Relaxed surfaces of WSe2Mo3S6 (R3m)

Miller indices refer to the conventional cell with roughly a = 3.1 Å, c = 72.3 Å. A slab's termination, or an adsorbate's site, needn't be the most stable one. Unless it was free, the lattice is the bulk crystal's, which may come from another functional.

A (0001) slab (3 Mo, 6 S, 2 Se and 1 W atoms), relaxed in r2SCAN+rVV10 with the first 6 atoms held:
12
Lattice="3.2056 0 0 -1.6028 2.7762 0 0 0 36.8528" pbc="T T F"
Se 1.603 0.925 13.66
W 0 1.851 15.36
Se 1.603 0.925 17.06
S 0 1.851 20.23
Mo 1.603 0.925 21.776
S 0 1.851 23.32
S 0 0 7.37
Mo 1.603 0.925 8.915
S 0 0 10.461
S 0 0 26.392
Mo 0 1.851 27.937
S 0 0 29.483

A (11-20) slab (24 Mo, 48 S, 16 Se and 8 W atoms), relaxed in r2SCAN+rVV10:
96
Lattice="5.5523 0 0 1.8508 25.2129 0 0 0 25.9597" pbc="T T F"
Se 1.848 1.669 7.021
Se 3.676 23.544 7.025
S 5.552 4.892 7.35
S 5.573 7.987 7.368
S 3.708 11.034 7.367
S 3.706 14.135 7.362
S 5.573 17.241 7.369
S 5.578 20.338 7.352
W 0.168 0.01 7.615
Mo 1.665 6.428 7.629
Mo 5.358 12.588 7.643
Mo 3.922 18.794 7.637
W 2.891 0.004 8.712
Se 4.576 1.83 8.86
Mo 4.538 6.434 8.932
Mo 2.683 12.589 8.935
Mo 6.595 18.797 8.932
Se 6.426 23.396 8.851
S 2.768 4.849 9.027
S 2.767 8.008 9.03
S 0.917 11.006 9.038
S 6.47 14.173 9.034
S 2.809 17.216 9.036
S 2.81 20.382 9.024
Se 1.864 1.611 10.447
Se 3.716 23.611 10.445
W 5.475 0.004 10.461
S 5.516 4.911 10.563
Mo 1.852 6.427 10.602
S 5.516 7.942 10.57
S 3.665 11.078 10.569
Mo 5.554 12.593 10.604
S 3.666 14.107 10.567
S 5.611 17.287 10.57
Mo 3.723 18.802 10.601
S 5.613 20.315 10.563
W 2.794 0.003 12.172
Se 4.642 1.695 12.158
S 2.747 4.868 12.196
Mo 4.589 6.423 12.19
S 2.749 7.976 12.199
S 0.897 11.04 12.2
Mo 2.738 12.594 12.191
S 6.45 14.148 12.199
S 2.827 17.251 12.199
Mo 6.539 18.804 12.191
S 2.829 20.359 12.197
Se 6.493 23.526 12.156
W 0.018 0.003 13.788
Se 1.866 1.695 13.802
S 5.523 4.868 13.763
Mo 1.813 6.423 13.769
S 5.525 7.976 13.761
S 3.673 11.04 13.759
Mo 5.514 12.594 13.769
S 3.674 14.148 13.76
S 5.603 17.251 13.76
Mo 3.763 18.804 13.769
S 5.605 20.359 13.763
Se 3.717 23.526 13.803
S 2.739 4.911 15.396
Mo 4.628 6.427 15.358
S 2.74 7.942 15.389
S 0.888 11.078 15.39
Mo 2.778 12.593 15.355
S 6.442 14.107 15.393
S 2.835 17.287 15.389
Mo 6.499 18.802 15.358
S 2.837 20.315 15.396
W 2.699 0.004 15.499
Se 4.64 1.611 15.513
Se 6.492 23.611 15.515
S 5.544 4.849 16.932
S 5.544 8.008 16.93
S 3.694 11.006 16.922
S 3.694 14.173 16.926
S 5.585 17.216 16.924
S 5.586 20.382 16.936
Mo 1.762 6.434 17.028
Mo 5.459 12.589 17.025
Mo 3.819 18.797 17.028
Se 1.799 1.83 17.1
Se 3.65 23.396 17.108
W 0.114 0.004 17.248
W 2.944 0.01 18.345
Mo 4.441 6.428 18.331
Mo 2.582 12.588 18.317
Mo 6.698 18.794 18.323
S 2.776 4.892 18.609
S 2.797 7.987 18.592
S 0.932 11.034 18.593
S 6.482 14.135 18.598
S 2.796 17.241 18.591
S 2.802 20.338 18.608
Se 4.624 1.669 18.939
Se 6.452 23.544 18.935

A (0 1 -1 29) slab (18 Mo, 36 S, 12 Se and 6 W atoms), relaxed in r2SCAN+rVV10 with the first 24 atoms held:
72
Lattice="3.2056 0 0 1.6028 36.8222 0 0 0 25.1532" pbc="T T F"
S 3.206 14.23 11.172
Se 1.603 23.258 11.321
S 1.603 18.369 11.524
Mo 3.206 34.885 11.533
Mo 3.206 7.002 11.588
S 3.206 4.595 11.729
Mo 1.603 15.962 11.664
S 3.206 32.477 11.673
W 3.206 25.096 11.926
Se 3.206 27.609 11.898
S 1.603 36.616 12.025
S 1.603 8.735 12.081
S 1.603 12.206 13.073
Se 3.206 21.234 13.222
S 3.206 16.346 13.424
Mo 1.603 32.861 13.434
Mo 1.603 4.979 13.489
S 1.603 2.572 13.63
Mo 3.206 13.939 13.565
S 1.603 30.454 13.574
W 1.603 23.072 13.826
Se 1.603 25.586 13.799
S 3.206 34.593 13.926
S 3.206 6.711 13.981
S 1.603 21.535 6.555
Se 3.206 31.102 6.76
S 3.206 18.266 7.333
S 3.206 3.611 7.425
S 1.603 12.514 7.434
Se 1.603 27.563 7.407
S 3.206 36.539 7.832
S 3.206 8.632 7.886
Mo 1.603 19.948 7.943
Mo 1.603 2.029 7.972
Mo 3.206 10.943 8.01
W 3.206 29.305 8.199
S 1.603 16.226 9.274
Se 3.206 25.385 9.399
Mo 3.206 0.058 9.643
Mo 1.603 8.986 9.695
S 3.206 20.418 9.658
S 1.603 6.593 9.829
Mo 3.206 17.947 9.786
S 1.603 34.485 9.77
W 1.603 27.232 9.993
Se 1.603 29.831 10.026
S 1.603 1.844 10.212
S 3.206 10.775 10.253
S 3.206 10.166 14.9
Se 1.603 19.02 15.028
S 1.603 14.346 15.326
Mo 3.206 30.878 15.313
Mo 3.206 2.996 15.367
S 3.206 28.407 15.442
S 3.206 0.525 15.496
Mo 1.603 11.954 15.458
W 3.206 20.916 15.744
Se 3.206 23.456 15.74
S 1.603 32.601 15.825
S 1.603 4.718 15.879
Mo 3.206 9.99 17.143
Mo 1.603 0.998 17.208
Mo 1.603 28.878 17.155
S 3.206 12.303 17.268
W 1.603 18.86 17.391
S 1.603 8.412 17.695
Se 1.603 21.281 17.699
S 3.206 2.677 17.823
S 3.206 30.559 17.767
Se 3.206 17.142 18.02
S 1.603 27.287 18.541
S 3.206 36.232 18.594

A (1 0 -1 19) slab (30 Mo, 60 S, 20 Se and 10 W atoms), relaxed in r2SCAN+rVV10 with the first 46 atoms held:
120
Lattice="6.4113 0 0 -1.6028 30.7381 0 0 0 26.1257" pbc="T T F"
Mo 0 7.393 11.29
Mo 3.206 7.393 11.29
S 1.603 5.595 11.415
S 4.808 5.595 11.415
Se 1.603 28.298 11.378
Se 4.808 28.298 11.378
Mo 1.603 15.093 11.56
Mo 4.808 15.093 11.56
Se 1.603 1.937 11.71
Se 4.808 1.937 11.71
S 0 13.296 11.685
S 3.206 13.296 11.685
S 1.603 24.615 11.69
S 4.808 24.615 11.69
Mo 0 22.817 11.815
Mo 3.206 22.817 11.815
W 0 0.012 11.924
W 3.206 0.012 11.924
S 0 9.718 11.924
S 3.206 9.718 11.924
S 1.603 17.419 12.195
S 4.808 17.419 12.195
S 1.603 22.079 13.458
S 4.808 22.079 13.458
Mo 1.603 8.981 13.567
Mo 4.808 8.981 13.567
S 0 7.183 13.692
S 3.206 7.183 13.692
Se 0 29.886 13.655
Se 3.206 29.886 13.655
Mo 0 16.681 13.838
Mo 3.206 16.681 13.838
Se 0 3.524 13.987
Se 3.206 3.524 13.987
S 1.603 14.884 13.962
S 4.808 14.884 13.962
S 0 26.203 13.967
S 3.206 26.203 13.967
Mo 1.603 24.405 14.092
Mo 4.808 24.405 14.092
W 1.603 1.6 14.201
W 4.808 1.6 14.201
S 1.603 11.306 14.201
S 4.808 11.306 14.201
S 0 19.007 14.472
S 3.206 19.007 14.472
S 0 6.536 7.458
S 1.602 14.213 7.678
S 4.809 14.213 7.678
S 1.537 19.952 7.933
S 4.874 19.953 7.933
Se 1.603 28.18 7.868
S 3.206 4.626 7.984
Se 4.808 27.621 8.305
Mo 1.545 5.802 9.057
Mo 4.866 5.801 9.057
S 0 4.03 9.257
Mo 0 13.512 9.299
Mo 3.206 13.511 9.299
S 0 23.065 9.341
Se 0 0.227 9.357
Se 3.206 0.288 9.364
S 1.603 11.74 9.361
S 4.808 11.74 9.361
S 3.206 22.925 9.356
S 1.614 8.113 9.634
S 4.797 8.113 9.634
Mo 1.47 21.228 9.613
Mo 4.941 21.228 9.612
W 0.011 29.058 9.588
W 3.195 29.058 9.588
S 0 15.837 9.918
S 3.206 15.836 9.917
S 3.206 20.457 11.131
S 0 20.402 11.256
S 0 23.645 15.726
S 3.206 23.664 15.727
Mo 0 10.549 15.822
Mo 3.206 10.582 15.843
Se 0 0.825 15.986
Se 3.206 0.795 15.979
S 1.627 8.775 15.961
S 4.784 8.775 15.961
Mo 1.603 18.267 16.104
Mo 4.809 18.267 16.104
S 0 16.469 16.229
S 3.206 16.473 16.228
S 1.561 27.811 16.201
S 4.85 27.812 16.201
Se 1.63 5.281 16.263
Se 4.781 5.282 16.262
S 0 12.898 16.309
Mo 3.206 25.991 16.337
Mo 0 25.956 16.358
W -0.001 3.312 16.524
W 3.206 3.27 16.515
S 3.206 12.92 16.607
S 1.603 20.605 16.74
S 4.808 20.605 16.741
Mo 1.393 12.109 18.026
Mo 5.019 12.109 18.026
S 1.643 25.219 18.032
S 4.768 25.219 18.032
S 0 10.22 18.198
S 3.206 10.495 18.309
Mo 0 19.767 18.263
Mo 3.205 19.767 18.263
Se 1.59 2.482 18.356
Se 4.82 2.483 18.357
S 1.603 18.042 18.523
S 4.808 18.042 18.523
Mo 1.605 27.479 18.469
Mo 4.806 27.479 18.469
W 1.834 4.86 18.631
W 4.578 4.861 18.63
S 3.205 29.039 19.003
Se 0.001 6.385 19.274
S 0 13.233 19.537
S 0 27.524 20.109
Se 3.206 5.551 20.52
